Relaxed structures from a DFT study of interstitial He at the coherent twin boundary on (111) in InAs (F-43m)

They can include metastable forms and reference structures, such as a clean host or a free molecule. Learned potentials proposed many of the starting structures, and made any amorphous part.

A guest at one site (As120HeIn120), relaxed in r2SCAN:
241
Lattice="12.9594 -7.4821 0 0 14.9643 0 0 0 35.287" pbc="T T T"
As 6.48 -3.741 2.634
As 10.801 -3.741 2.636
As 0.001 0 2.638
As 4.32 0 2.636
As 8.641 0 2.631
As 2.16 3.741 2.636
As 6.481 3.741 2.633
As 10.801 3.742 2.636
As 0.001 7.482 2.634
As 4.321 7.482 2.631
As 8.641 7.482 2.636
As 2.161 11.224 2.636
In 8.64 -4.987 3.514
In 2.161 -1.246 3.52
In 6.482 -1.246 3.512
In 10.8 -1.246 3.512
In 0.001 2.494 3.52
In 4.322 2.495 3.514
In 8.641 2.493 3.512
In 2.162 6.236 3.512
In 6.48 6.236 3.512
In 10.801 6.236 3.52
In 0.001 9.976 3.514
In 4.321 9.975 3.512
As 8.639 -4.987 6.158
As 2.159 -1.245 6.164
As 6.484 -1.245 6.156
As 10.798 -1.245 6.156
As 0.001 2.492 6.164
As 4.322 2.495 6.158
As 8.64 2.491 6.156
As 2.164 6.238 6.156
As 6.478 6.237 6.156
As 10.802 6.237 6.164
As 0.001 9.975 6.158
As 4.321 9.973 6.156
In 4.324 -2.495 7.032
In 8.641 -2.494 7.046
In 6.481 1.248 7.046
In 10.801 1.248 7.046
In 0.002 4.992 7.032
In 4.321 4.989 7.046
In 8.638 4.987 7.032
In 2.161 8.731 7.046
In 6.482 8.73 7.046
In 10.796 -6.231 7.053
In 2.166 1.25 7.053
In 0.001 12.466 7.053
As 10.802 -6.236 9.703
As 4.354 -2.513 9.687
As 8.645 -2.496 9.701
As 2.158 1.246 9.703
As 6.476 1.244 9.7
As 10.799 1.253 9.7
As 0.001 5.027 9.687
As 4.315 4.986 9.701
As 8.606 4.969 9.687
As 2.161 8.735 9.701
As 6.484 8.726 9.7
As 0.001 12.473 9.703
In 8.645 -4.991 10.581
In 2.208 -1.275 10.564
In 6.492 -1.246 10.586
In 10.793 -1.236 10.586
In 0 2.55 10.564
In 4.314 2.491 10.581
In 8.634 2.483 10.586
In 2.167 6.246 10.586
In 6.467 6.236 10.586
In 10.752 6.208 10.564
In 0 9.983 10.581
In 4.325 9.965 10.586
He 0 0 11.468
As 8.644 -4.99 13.227
As 2.16 -1.246 13.227
As 6.481 -1.248 13.229
As 10.8 -1.245 13.23
As 0.001 2.493 13.228
As 4.317 2.492 13.227
As 8.639 2.494 13.23
As 2.16 6.237 13.229
As 6.48 6.234 13.229
As 10.8 6.236 13.227
As 0.001 9.981 13.227
As 4.322 9.976 13.23
In 6.484 -3.744 14.107
In 10.806 -3.741 14.108
In 4.318 -0.004 14.108
In 8.64 0 14.11
In 2.155 3.741 14.108
In 6.476 3.739 14.107
In 10.798 3.746 14.108
In 0 7.487 14.107
In 4.321 7.482 14.11
In 8.643 7.478 14.109
In 2.163 11.228 14.108
In 0 0 14.168
As 6.48 -3.741 16.753
As 10.799 -3.74 16.755
As 0.001 0 16.797
As 4.323 0 16.755
As 8.64 0 16.756
As 2.162 3.742 16.754
As 6.481 3.741 16.753
As 10.8 3.739 16.755
As 0.001 7.481 16.753
As 4.321 7.482 16.756
As 8.639 7.482 16.755
As 2.161 11.221 16.754
In 10.79 -6.23 17.645
In 4.32 -2.495 17.636
In 8.639 -2.494 17.636
In 6.481 1.248 17.636
In 10.801 1.245 17.636
In 2.171 1.253 17.645
In 0 4.987 17.636
In 4.321 4.988 17.636
In 8.64 4.987 17.636
In 2.16 8.727 17.636
In 6.479 8.73 17.636
In 0 12.458 17.645
As 10.798 -6.234 20.289
As 4.321 -2.495 20.282
As 8.64 -2.495 20.282
As 2.163 1.248 20.288
As 6.481 1.247 20.282
As 10.801 1.246 20.282
As 0.001 4.988 20.282
As 4.321 4.987 20.282
As 8.64 4.987 20.282
As 2.161 8.728 20.282
As 6.48 8.729 20.282
As 0.001 12.467 20.289
In 8.637 -4.987 21.166
In 2.162 -1.249 21.164
In 6.48 -1.247 21.162
In 10.8 -1.248 21.162
In 0.001 2.495 21.164
In 4.323 2.495 21.166
In 8.641 2.493 21.162
In 2.161 6.234 21.162
In 6.48 6.235 21.162
In 10.799 6.234 21.164
In 0 9.972 21.166
In 4.32 9.975 21.162
As 8.639 -4.988 23.809
As 2.161 -1.248 23.808
As 6.481 -1.248 23.807
As 10.8 -1.248 23.806
As 0.001 2.493 23.808
As 4.322 2.494 23.809
As 8.641 2.493 23.807
As 2.161 6.234 23.806
As 6.481 6.234 23.806
As 10.8 6.234 23.807
As 0.001 9.974 23.809
As 4.32 9.975 23.807
In 6.479 -3.742 24.694
In 10.8 -3.742 24.693
In 0 -0.001 24.693
In 4.321 -0.001 24.693
In 8.64 -0.001 24.693
In 2.161 3.74 24.693
In 6.481 3.741 24.694
In 10.8 3.74 24.693
In 0.001 7.48 24.694
In 4.32 7.481 24.693
In 8.64 7.481 24.693
In 2.161 11.222 24.693
As 6.481 -3.742 27.347
As 10.801 -3.742 27.347
As 0.002 -0.001 27.347
As 4.321 -0.001 27.347
As 8.641 -0.001 27.347
As 2.161 3.74 27.347
As 6.481 3.74 27.347
As 10.801 3.74 27.347
As 0.001 7.481 27.347
As 4.321 7.481 27.347
As 8.641 7.481 27.347
As 2.161 11.222 27.347
In 8.642 -4.989 28.226
In 2.162 -1.248 28.227
In 6.482 -1.247 28.227
In 10.801 -1.248 28.227
In 0.002 2.493 28.227
In 4.322 2.493 28.226
In 8.642 2.493 28.227
In 2.162 6.235 28.227
In 6.482 6.235 28.227
In 10.802 6.235 28.227
In 0.002 9.976 28.227
In 4.322 9.975 28.227
As 8.641 -4.989 30.871
As 2.161 -1.248 30.871
As 6.481 -1.248 30.871
As 10.801 -1.248 30.871
As 0.001 2.493 30.871
As 4.321 2.493 30.87
As 8.641 2.493 30.871
As 2.161 6.235 30.871
As 6.481 6.234 30.871
As 10.801 6.235 30.871
As 0.001 9.976 30.87
As 4.321 9.975 30.871
In 10.801 -6.236 31.752
In 4.321 -2.494 31.751
In 8.641 -2.495 31.751
In 2.161 1.246 31.752
In 6.481 1.247 31.751
In 10.801 1.247 31.751
In 0.002 4.987 31.751
In 4.321 4.987 31.751
In 8.641 4.988 31.751
In 2.161 8.729 31.751
In 6.482 8.729 31.751
In 0.002 12.47 31.752
As 10.801 -6.236 34.397
As 4.321 -2.494 34.396
As 8.641 -2.495 34.396
As 2.161 1.247 34.397
As 6.48 1.247 34.396
As 10.801 1.248 34.396
As 0.001 4.988 34.396
As 4.321 4.987 34.396
As 8.641 4.988 34.396
As 2.161 8.73 34.396
As 6.482 8.729 34.396
As 0.001 12.47 34.397
In 6.481 -3.741 35.276
In 10.802 -3.741 35.277
In 0.002 0 35.279
In 4.321 0 35.278
In 8.641 0 35.273
In 2.161 3.741 35.277
In 6.481 3.741 35.276
In 10.801 3.742 35.277
In 0.002 7.482 35.276
In 4.321 7.482 35.273
In 8.642 7.482 35.277
In 2.161 11.224 35.278

A guest at one site (As120HeIn120), relaxed in r2SCAN:
241
Lattice="12.9594 -7.4821 0 0 14.9643 0 0 0 35.287" pbc="T T T"
As 6.481 -3.741 2.635
As 10.801 -3.741 2.636
As 0.001 0 2.636
As 4.321 0 2.636
As 8.641 0 2.635
As 2.161 3.741 2.636
As 6.48 3.741 2.636
As 10.8 3.741 2.635
As 0.002 7.482 2.635
As 4.321 7.482 2.635
As 8.641 7.482 2.635
As 2.161 11.224 2.636
In 8.641 -4.988 3.515
In 2.161 -1.246 3.517
In 6.481 -1.247 3.516
In 10.801 -1.247 3.515
In 0.002 2.494 3.517
In 4.321 2.494 3.517
In 8.641 2.494 3.515
In 2.161 6.236 3.517
In 6.481 6.236 3.515
In 10.801 6.235 3.516
In 0.001 9.977 3.515
In 4.322 9.977 3.515
As 8.641 -4.989 6.159
As 2.161 -1.245 6.161
As 6.482 -1.247 6.16
As 10.802 -1.246 6.159
As 0.002 2.494 6.161
As 4.32 2.494 6.161
As 8.641 2.494 6.158
As 2.161 6.237 6.161
As 6.48 6.236 6.159
As 10.8 6.235 6.16
As 0 9.977 6.159
As 4.322 9.977 6.159
In 10.801 -6.234 7.045
In 4.321 -2.493 7.045
In 8.643 -2.495 7.044
In 6.481 1.248 7.046
In 10.801 1.248 7.045
In 0.002 4.989 7.045
In 4.322 4.988 7.046
In 8.639 4.987 7.044
In 2.162 8.732 7.043
In 6.481 8.73 7.045
In 0.002 12.471 7.046
In 2.162 1.248 7.051
As 10.801 -6.235 9.699
As 4.32 -2.493 9.699
As 8.646 -2.497 9.697
As 2.16 1.247 9.705
As 6.48 1.248 9.699
As 10.8 1.247 9.7
As 0.001 4.988 9.699
As 4.32 4.988 9.699
As 8.634 4.985 9.697
As 2.16 8.737 9.697
As 6.48 8.729 9.7
As 0.001 12.471 9.699
In 2.16 -1.249 10.587
In 6.485 -1.25 10.567
In 10.802 -1.246 10.581
In -0.001 2.495 10.587
In 4.321 2.495 10.587
In 8.639 2.491 10.581
In 12.957 2.496 10.581
In 2.16 6.241 10.567
In 6.478 6.236 10.581
In 10.795 6.233 10.567
In 4.322 9.978 10.581
In 8.64 9.973 10.581
As 8.645 -4.991 13.226
As 6.514 -1.266 13.212
As 2.161 -1.245 13.227
As 10.805 -1.249 13.226
As 0.003 2.493 13.227
As 4.319 2.493 13.227
As 8.636 2.491 13.226
As 6.476 6.233 13.226
As 10.767 6.216 13.212
As 2.161 6.273 13.212
As 0 9.981 13.226
As 4.321 9.982 13.226
In 10.805 -3.744 14.106
In 4.368 -0.028 14.09
In 8.652 0.001 14.112
In 12.953 0.01 14.112
In 6.475 3.738 14.106
In 10.795 3.73 14.112
In 2.161 3.795 14.089
In 4.327 7.492 14.112
In 8.628 7.483 14.112
In 12.913 7.455 14.089
In 2.161 11.23 14.106
In 6.486 11.212 14.112
He 2.161 1.247 14.991
As 6.482 -3.742 16.756
As 10.804 -3.744 16.753
As 0.002 0 16.753
As 4.32 0 16.754
As 8.642 -0.001 16.756
As 2.161 3.74 16.753
As 6.476 3.738 16.753
As 10.799 3.74 16.756
As 0.001 7.483 16.756
As 4.321 7.483 16.756
As 8.64 7.481 16.756
As 2.161 11.228 16.753
In 4.322 -2.49 17.635
In 8.645 -2.497 17.633
In 6.478 1.242 17.635
In 10.8 1.247 17.637
In 0.006 4.987 17.635
In 4.315 4.987 17.635
In 8.635 4.985 17.633
In 12.958 4.993 17.635
In 2.161 8.734 17.633
In 6.48 8.729 17.637
In 10.803 8.724 17.635
In 2.161 1.247 17.694
As 10.799 -6.236 20.281
As 4.322 -2.496 20.281
As 8.64 -2.495 20.28
As 2.161 1.246 20.323
As 6.483 1.246 20.281
As 10.8 1.246 20.282
As 0 4.989 20.281
As 4.322 4.989 20.282
As 8.641 4.988 20.28
As 2.161 8.728 20.28
As 6.481 8.728 20.282
As 0 12.468 20.281
In 8.639 -4.988 21.162
In 12.95 -4.983 21.172
In 6.48 -1.248 21.162
In 10.799 -1.248 21.162
In 4.331 2.499 21.171
In 8.641 2.494 21.162
In 2.161 6.234 21.163
In 6.482 6.234 21.162
In 10.801 6.234 21.162
In 0.001 9.974 21.162
In 4.32 9.974 21.162
In 2.161 13.704 21.171
As 8.64 -4.989 23.807
As 6.481 -1.248 23.807
As 10.8 -1.248 23.807
As -0.001 2.494 23.814
As 4.323 2.494 23.814
As 8.641 2.493 23.807
As 2.161 6.235 23.807
As 6.481 6.234 23.807
As 10.8 6.234 23.807
As 0.001 9.975 23.807
As 4.321 9.974 23.807
As 2.161 13.713 23.814
In 6.48 -3.743 24.693
In 10.797 -3.741 24.697
In 4.322 -0.002 24.694
In 8.64 -0.001 24.693
In 2.161 3.741 24.694
In 6.483 3.741 24.697
In 10.801 3.739 24.693
In 0 7.481 24.693
In 4.321 7.481 24.693
In 8.64 7.481 24.693
In 2.161 11.219 24.697
In -0.001 14.962 24.694
As 6.481 -3.742 27.347
As 10.8 -3.741 27.35
As 0.002 -0.001 27.348
As 4.322 -0.001 27.348
As 8.641 -0.001 27.347
As 2.162 3.74 27.348
As 6.482 3.741 27.35
As 10.802 3.74 27.347
As 0.002 7.481 27.347
As 4.322 7.481 27.347
As 8.642 7.481 27.347
As 2.162 11.221 27.35
In 8.641 -4.989 28.228
In 2.162 -1.248 28.228
In 6.482 -1.248 28.228
In 10.801 -1.247 28.228
In 0.002 2.494 28.228
In 4.322 2.493 28.228
In 8.643 2.493 28.228
In 2.162 6.235 28.228
In 6.482 6.235 28.228
In 10.801 6.234 28.228
In 0.002 9.975 28.228
In 4.322 9.975 28.228
As 8.641 -4.989 30.872
As 2.161 -1.248 30.872
As 6.481 -1.248 30.872
As 10.801 -1.247 30.872
As 0.001 2.493 30.872
As 4.321 2.493 30.872
As 8.641 2.493 30.872
As 2.161 6.235 30.872
As 6.481 6.235 30.872
As 10.801 6.234 30.872
As 0.001 9.975 30.872
As 4.321 9.975 30.872
In 10.801 -6.236 31.752
In 4.322 -2.495 31.752
In 8.642 -2.495 31.752
In 2.162 1.246 31.752
In 6.481 1.246 31.752
In 10.801 1.246 31.753
In 0.002 4.988 31.752
In 4.322 4.988 31.752
In 8.641 4.987 31.752
In 2.162 8.729 31.752
In 6.482 8.729 31.753
In 0.002 12.47 31.752
As 10.801 -6.235 34.397
As 4.321 -2.494 34.397
As 8.641 -2.495 34.397
As 2.161 1.247 34.397
As 6.481 1.247 34.397
As 10.801 1.247 34.398
As 0.002 4.988 34.397
As 4.321 4.988 34.397
As 8.641 4.988 34.397
As 2.161 8.729 34.397
As 6.481 8.729 34.398
As 0.001 12.47 34.397
In 6.482 -3.741 35.277
In 10.802 -3.741 35.278
In 0.002 0 35.278
In 4.322 0 35.278
In 8.641 0 35.277
In 2.162 3.741 35.278
In 6.481 3.741 35.278
In 10.801 3.741 35.277
In 0.002 7.482 35.277
In 4.321 7.482 35.277
In 8.642 7.482 35.277
In 2.162 11.223 35.278

A guest at one site (As120HeIn120), relaxed in r2SCAN:
241
Lattice="12.9594 -7.4821 0 0 14.9643 0 0 0 35.287" pbc="T T T"
As 6.48 -3.74 2.634
As 10.8 -3.741 2.635
As 0.001 0.001 2.635
As 4.32 0.001 2.635
As 8.64 0.001 2.634
As 2.161 3.742 2.635
As 6.481 3.742 2.634
As 10.8 3.741 2.634
As 0.001 7.483 2.635
As 4.321 7.483 2.634
As 8.64 7.483 2.635
As 2.161 11.223 2.634
In 8.64 -4.987 3.514
In 2.161 -1.247 3.514
In 6.481 -1.246 3.516
In 10.8 -1.246 3.514
In 0.001 2.495 3.516
In 4.322 2.495 3.514
In 8.641 2.495 3.515
In 2.162 6.236 3.514
In 6.481 6.236 3.515
In 10.801 6.235 3.514
In 0.001 9.977 3.515
In 4.321 9.977 3.515
As 8.639 -4.986 6.157
As 2.161 -1.248 6.158
As 6.481 -1.246 6.16
As 10.799 -1.245 6.157
As 0.001 2.495 6.16
As 4.323 2.496 6.157
As 8.64 2.495 6.159
As 2.162 6.237 6.158
As 6.481 6.236 6.159
As 10.8 6.234 6.157
As 0.001 9.977 6.16
As 4.321 9.977 6.159
In 4.321 -2.493 7.046
In 8.641 -2.493 7.046
In 2.164 1.247 7.04
In 6.481 1.248 7.046
In 10.801 1.249 7.046
In 0.001 4.992 7.039
In 4.321 4.989 7.046
In 8.64 4.989 7.046
In 2.161 8.731 7.046
In 6.481 8.73 7.046
In 10.798 8.729 7.04
In 0.001 12.471 7.046
As 4.321 -2.494 9.7
As 8.64 -2.494 9.7
As 2.165 1.245 9.692
As 6.48 1.248 9.7
As 10.799 1.248 9.7
As 0 4.995 9.692
As 4.32 4.989 9.7
As 8.639 4.989 9.7
As 2.16 8.731 9.7
As 6.479 8.729 9.7
As 10.795 8.727 9.692
As 0 12.471 9.7
In 0 2.495 10.548
In 8.638 -4.988 10.58
In 2.16 -1.247 10.58
In 6.48 -1.246 10.581
In 10.799 -1.246 10.58
In 4.32 2.494 10.58
In 8.639 2.495 10.581
In 2.16 6.236 10.58
In 6.479 6.236 10.581
In 10.799 6.235 10.58
In -0.001 9.976 10.581
In 4.319 9.977 10.581
As 8.638 -4.987 13.224
As 2.162 -1.248 13.224
As 6.479 -1.246 13.226
As 10.799 -1.244 13.224
As 0.001 2.494 13.181
As 4.323 2.495 13.224
As 8.64 2.495 13.226
As 2.161 6.238 13.224
As 6.481 6.236 13.226
As 10.798 6.234 13.224
As 0.001 9.976 13.226
As 4.32 9.976 13.226
In 6.479 -3.74 14.107
In 10.796 -3.738 14.104
In 4.319 0.001 14.108
In 8.638 0.001 14.107
In 2.164 3.744 14.104
In 6.481 3.743 14.107
In 10.8 3.74 14.107
In 0 7.482 14.108
In 4.321 7.482 14.107
In 8.64 7.483 14.108
In 2.16 11.222 14.106
In 0 14.96 14.104
He 0 2.495 15.871
As 10.763 -3.72 16.768
As 4.321 -0.001 16.754
As 8.634 0.006 16.753
As 6.488 3.743 16.753
As 10.798 3.733 16.753
As 2.197 3.763 16.768
As 0.001 7.483 16.754
As 4.327 7.488 16.753
As 8.639 7.481 16.754
As 2.162 11.215 16.753
As 6.472 11.226 16.753
As 0.001 14.922 16.769
In 8.614 -2.479 17.647
In 2.164 1.245 17.638
In 10.797 1.242 17.636
In 6.477 1.252 17.636
In 0 4.991 17.638
In 4.346 5.003 17.647
In 8.645 4.988 17.636
In 2.163 8.724 17.636
In 6.483 8.734 17.636
In 10.797 8.727 17.638
In 0 12.44 17.647
In 4.314 12.47 17.636
As 10.799 -6.236 20.284
As 4.319 -2.494 20.282
As 8.635 -2.492 20.289
As 2.161 1.246 20.284
As 6.48 1.248 20.282
As 10.8 1.245 20.282
As 0.001 4.989 20.284
As 4.326 4.99 20.29
As 8.641 4.988 20.282
As 2.161 8.728 20.282
As 6.481 8.73 20.282
As 0.001 12.463 20.29
In 8.639 -4.988 21.164
In 6.476 -1.245 21.167
In 10.799 -1.248 21.164
In 0 2.493 21.162
In 4.321 2.494 21.164
In 8.64 2.494 21.162
In 2.161 6.234 21.164
In 6.484 6.237 21.167
In 10.8 6.234 21.164
In 0 9.97 21.167
In 4.32 9.976 21.162
In 2.16 13.716 21.164
As 8.64 -4.988 23.808
As 2.16 -1.248 23.808
As 6.478 -1.247 23.81
As 10.8 -1.248 23.808
As 0.001 2.493 23.807
As 4.321 2.494 23.808
As 8.64 2.493 23.806
As 2.161 6.234 23.808
As 6.482 6.236 23.81
As 10.8 6.234 23.808
As 0.001 9.973 23.81
As 4.32 9.975 23.807
In 6.479 -3.742 24.693
In 10.8 -3.742 24.693
In 0 -0.001 24.693
In 4.318 0 24.695
In 8.639 -0.001 24.693
In 2.16 3.74 24.693
In 6.48 3.74 24.693
In 10.8 3.74 24.694
In 0 7.479 24.695
In 4.32 7.481 24.694
In 8.641 7.482 24.695
In 2.16 11.222 24.693
As 6.481 -3.742 27.347
As 10.801 -3.742 27.347
As 0.001 0 27.347
As 4.321 0 27.349
As 8.641 0 27.347
As 2.161 3.74 27.347
As 6.481 3.741 27.347
As 10.801 3.74 27.347
As 0.001 7.481 27.349
As 4.321 7.482 27.347
As 8.642 7.482 27.348
As 2.161 11.223 27.347
In 8.641 -4.988 28.228
In 2.161 -1.248 28.228
In 6.481 -1.247 28.227
In 10.801 -1.248 28.228
In 0.002 2.494 28.227
In 4.321 2.494 28.227
In 8.641 2.494 28.227
In 2.162 6.234 28.228
In 6.482 6.235 28.227
In 10.802 6.235 28.228
In 0.002 9.976 28.227
In 4.321 9.976 28.227
As 8.641 -4.988 30.871
As 2.161 -1.248 30.871
As 6.481 -1.247 30.871
As 10.8 -1.248 30.871
As 0.001 2.494 30.871
As 4.321 2.494 30.871
As 8.641 2.494 30.871
As 2.161 6.234 30.871
As 6.481 6.235 30.871
As 10.801 6.235 30.871
As 0.001 9.976 30.871
As 4.321 9.976 30.871
In 10.801 -6.235 31.751
In 4.321 -2.494 31.751
In 8.641 -2.494 31.752
In 2.161 1.247 31.751
In 6.481 1.247 31.751
In 10.801 1.247 31.751
In 0.001 4.988 31.751
In 4.321 4.988 31.752
In 8.641 4.988 31.751
In 2.161 8.729 31.751
In 6.481 8.729 31.751
In 0.001 12.47 31.752
As 10.801 -6.235 34.396
As 4.321 -2.494 34.396
As 8.641 -2.494 34.397
As 2.161 1.247 34.396
As 6.48 1.247 34.396
As 10.801 1.247 34.396
As 0.001 4.988 34.396
As 4.321 4.988 34.397
As 8.641 4.988 34.396
As 2.161 8.729 34.396
As 6.481 8.729 34.396
As 0.001 12.47 34.397
In 6.481 -3.741 35.277
In 10.801 -3.741 35.277
In 0.001 0 35.277
In 4.321 0 35.277
In 8.641 0.001 35.276
In 2.161 3.741 35.277
In 6.481 3.742 35.276
In 10.801 3.741 35.276
In 0.001 7.482 35.277
In 4.322 7.483 35.276
In 8.641 7.482 35.277
In 2.161 11.223 35.276

A guest at one site (As120HeIn120), relaxed in r2SCAN:
241
Lattice="12.9594 -7.4821 0 0 14.9643 0 0 0 35.287" pbc="T T T"
As 6.475 -3.737 2.633
As 10.802 -3.742 2.637
As 0.001 0 2.641
As 4.318 -0.001 2.637
As 8.641 0 2.636
As 2.159 3.74 2.637
As 6.486 3.745 2.632
As 10.801 3.744 2.637
As 0.001 7.476 2.633
As 4.321 7.483 2.636
As 8.643 7.482 2.637
As 2.16 11.226 2.637
In 8.636 -4.985 3.504
In 2.16 -1.246 3.528
In 6.48 -1.244 3.517
In 10.799 -1.248 3.517
In 0.001 2.493 3.528
In 4.326 2.497 3.504
In 8.643 2.494 3.517
In 2.163 6.234 3.517
In 6.481 6.238 3.517
In 10.802 6.236 3.528
In 0.001 9.971 3.504
In 4.319 9.976 3.517
As 8.614 -4.972 6.148
As 4.347 2.51 6.148
As 0.001 9.946 6.147
As 10.799 -1.252 6.162
As 2.154 -1.243 6.172
As 6.476 -1.243 6.162
As 0.001 2.487 6.172
As 8.646 2.496 6.162
As 2.162 6.23 6.162
As 6.485 6.239 6.162
As 10.807 6.239 6.172
As 4.315 9.978 6.162
In 10.76 -6.211 7.038
In 4.316 -2.49 7.047
In 2.201 1.271 7.038
In 0.001 4.983 7.047
In 8.646 4.992 7.047
In 0.001 12.424 7.039
In 8.635 -2.486 7.051
In 6.491 1.249 7.051
In 10.797 1.239 7.051
In 4.327 4.996 7.051
In 2.165 8.721 7.051
In 6.471 8.731 7.051
He 0.001 0 8.283
As 10.772 -6.219 9.705
As 4.32 -2.494 9.702
As 8.636 -2.491 9.705
As 6.484 1.249 9.705
As 10.8 1.242 9.705
As 2.187 1.263 9.705
As 0 4.988 9.701
As 4.324 4.991 9.705
As 8.64 4.988 9.701
As 2.16 8.724 9.705
As 6.475 8.731 9.705
As 0 12.439 9.706
In 8.625 -4.98 10.598
In 10.799 -1.251 10.585
In 2.157 -1.246 10.573
In 6.477 -1.244 10.585
In 0 2.491 10.573
In 4.334 2.502 10.598
In 8.643 2.495 10.584
In 2.161 6.231 10.584
In 6.482 6.238 10.584
In 10.802 6.236 10.573
In 0 9.959 10.597
In 4.316 9.977 10.585
As 8.635 -4.986 13.238
As 2.159 -1.246 13.221
As 6.479 -1.246 13.229
As 10.8 -1.248 13.229
As 0 2.493 13.221
As 4.324 2.497 13.238
As 8.641 2.494 13.229
As 2.16 6.234 13.229
As 6.481 6.236 13.229
As 10.801 6.236 13.221
As 0 9.971 13.238
As 4.319 9.976 13.229
In 6.475 -3.739 14.114
In 10.801 -3.742 14.108
In 0 0 14.106
In 4.318 -0.001 14.108
In 8.639 0 14.109
In 2.158 3.74 14.108
In 6.484 3.743 14.114
In 10.799 3.743 14.108
In 0 7.477 14.114
In 4.32 7.482 14.109
In 8.641 7.481 14.108
In 2.16 11.225 14.108
As 6.478 -3.74 16.759
As 10.8 -3.742 16.754
As 0 0 16.752
As 4.319 -0.001 16.754
As 8.64 0 16.755
As 2.159 3.74 16.754
As 6.481 3.742 16.758
As 10.799 3.742 16.754
As 0 7.48 16.758
As 4.32 7.482 16.754
As 8.64 7.481 16.754
As 2.16 11.224 16.754
In 10.8 -6.236 17.635
In 4.318 -2.494 17.638
In 8.64 -2.495 17.635
In 2.159 1.246 17.635
In 6.479 1.246 17.635
In 10.799 1.247 17.635
In -0.001 4.986 17.638
In 4.319 4.988 17.635
In 8.64 4.988 17.638
In 2.16 8.729 17.635
In 6.48 8.728 17.635
In -0.001 12.471 17.635
As 10.799 -6.236 20.281
As 4.319 -2.494 20.283
As 8.64 -2.494 20.281
As 2.159 1.247 20.281
As 6.479 1.246 20.281
As 10.799 1.247 20.281
As 0 4.987 20.283
As 4.319 4.988 20.281
As 8.64 4.988 20.283
As 2.16 8.729 20.281
As 6.479 8.729 20.281
As 0 12.47 20.281
In 8.639 -4.989 21.161
In 2.159 -1.247 21.162
In 6.479 -1.248 21.162
In 10.799 -1.247 21.162
In -0.001 2.493 21.162
In 4.319 2.493 21.161
In 8.639 2.493 21.162
In 2.159 6.235 21.162
In 6.479 6.235 21.162
In 10.799 6.235 21.162
In -0.001 9.976 21.161
In 4.319 9.975 21.162
As 8.639 -4.988 23.806
As 2.159 -1.247 23.806
As 6.479 -1.247 23.806
As 10.799 -1.247 23.806
As 0 2.494 23.806
As 4.319 2.494 23.806
As 8.639 2.494 23.806
As 2.159 6.235 23.806
As 6.479 6.235 23.806
As 10.799 6.235 23.806
As 0 9.976 23.806
As 4.319 9.976 23.806
In 6.479 -3.742 24.692
In 10.799 -3.741 24.692
In -0.001 0 24.692
In 4.319 0 24.692
In 8.639 0 24.692
In 2.159 3.741 24.692
In 6.479 3.74 24.692
In 10.799 3.74 24.692
In -0.001 7.482 24.692
In 4.319 7.482 24.692
In 8.639 7.482 24.692
In 2.159 11.223 24.692
As 6.48 -3.741 27.346
As 10.8 -3.741 27.346
As 0 0 27.346
As 4.32 0 27.346
As 8.64 0 27.346
As 2.16 3.741 27.346
As 6.48 3.741 27.346
As 10.8 3.741 27.346
As 0 7.482 27.346
As 4.32 7.482 27.346
As 8.64 7.482 27.346
As 2.16 11.223 27.346
In 8.64 -4.988 28.227
In 2.16 -1.247 28.226
In 6.48 -1.247 28.227
In 10.8 -1.246 28.227
In 0.001 2.494 28.226
In 4.32 2.494 28.227
In 8.64 2.494 28.227
In 2.16 6.236 28.227
In 6.48 6.235 28.227
In 10.8 6.236 28.226
In 0.001 9.977 28.227
In 4.32 9.976 28.227
As 8.64 -4.988 30.871
As 2.16 -1.247 30.87
As 6.48 -1.247 30.871
As 10.8 -1.247 30.871
As 0 2.494 30.87
As 4.32 2.494 30.871
As 8.64 2.494 30.871
As 2.16 6.236 30.871
As 6.48 6.235 30.871
As 10.8 6.236 30.87
As 0 9.977 30.871
As 4.32 9.976 30.871
In 4.32 -2.493 31.75
In 0.001 4.988 31.75
In 8.641 4.989 31.75
In 10.8 -6.235 31.752
In 8.641 -2.494 31.752
In 2.16 1.247 31.752
In 6.48 1.247 31.752
In 10.8 1.248 31.752
In 4.32 4.988 31.752
In 2.16 8.73 31.752
In 6.481 8.729 31.752
In 0.001 12.471 31.752
As 10.801 -6.235 34.398
As 4.319 -2.493 34.395
As 8.641 -2.494 34.398
As 2.16 1.247 34.398
As 6.48 1.247 34.397
As 10.8 1.248 34.397
As 0.001 4.987 34.395
As 4.32 4.988 34.397
As 8.642 4.989 34.395
As 2.16 8.73 34.397
As 6.481 8.729 34.397
As 0.001 12.472 34.398
In 6.479 -3.739 35.275
In 10.801 -3.741 35.278
In 0.001 0.001 35.283
In 4.32 0 35.279
In 8.641 0.001 35.277
In 2.16 3.741 35.278
In 6.483 3.743 35.275
In 10.801 3.743 35.278
In 0.001 7.48 35.275
In 4.321 7.483 35.277
In 8.642 7.482 35.279
In 2.161 11.225 35.278
